Relaxed point defects in MnRu3Ga4 (R-3m)

Each is one defect in a periodic cell, named by the atoms that it adds and removes. Nearby atoms may have rearranged, and its site needn't be the most stable one. Unless it was free, the lattice is the bulk crystal's, which may come from another functional.

One Mn vacancy (Ga28Mn6Ru21, net moment 19.2 μB), relaxed in r2SCAN:
55
Lattice="-2.1194 -6.1181 6.9958 -6.3581 -1.2236 -6.9958 4.2387 -4.8944 -6.9958" pbc="T T T"
Ga -2.119 -6.118 -11.409
Ga -2.122 -8.564 -9.694
Ga -4.236 -4.893 -9.694
Ga 0 -4.897 -9.694
Ru -2.119 -6.118 -8.637
Ga -0.041 -7.385 -7.951
Ga -4.256 -7.284 -7.951
Ga -2.061 -3.685 -7.951
Mn -2.16 -8.6 -6.99
Mn 0.05 -4.912 -6.99
Mn -4.248 -4.842 -6.99
Ga -4.243 -9.958 -6.096
Ga -2.119 -6.118 -6.056
Ga 2.267 -6.037 -6.096
Ga -4.383 -2.359 -6.096
Ru -4.222 -7.401 -5.37
Ru 0.043 -7.298 -5.37
Ru -2.179 -3.655 -5.37
Ru -2.024 -10.958 -5.328
Ru -6.359 -3.78 -5.328
Ru 2.025 -3.616 -5.328
Ga -2.078 -8.555 -4.289
Ga -4.25 -4.936 -4.289
Ga -0.03 -4.864 -4.289
Ru -4.207 -9.829 -3.548
Ru -2.119 -6.118 -3.498
Ru 2.139 -6.071 -3.548
Ru -4.29 -2.454 -3.548
Ru 0.051 -9.782 -3.447
Ru -6.378 -6.165 -3.447
Ru -0.031 -2.407 -3.447
Ga -4.209 -7.372 -2.707
Ga 0.011 -7.301 -2.707
Ga -2.161 -3.681 -2.707
Ru -6.264 -8.62 -1.668
Ru 2.12 -8.456 -1.668
Ru -2.214 -1.278 -1.668
Ru -2.06 -8.581 -1.625
Ru -4.282 -4.938 -1.625
Ru -0.016 -4.835 -1.625
Ga 0.144 -9.877 -0.899
Ga -6.506 -6.199 -0.899
Ga -2.119 -6.118 -0.939
Ga 0.004 -2.279 -0.899
Mn 0.01 -7.394 -0.006
Mn -4.289 -7.324 -0.006
Mn -2.079 -3.636 -0.006
Ga -2.178 -8.551 0.955
Ga 0.017 -4.952 0.955
Ga -4.198 -4.851 0.955
Ru -2.119 -6.118 1.642
Ga -4.239 -7.339 2.698
Ga -0.003 -7.343 2.698
Ga -2.117 -3.672 2.698
Ga -2.119 -6.118 4.413
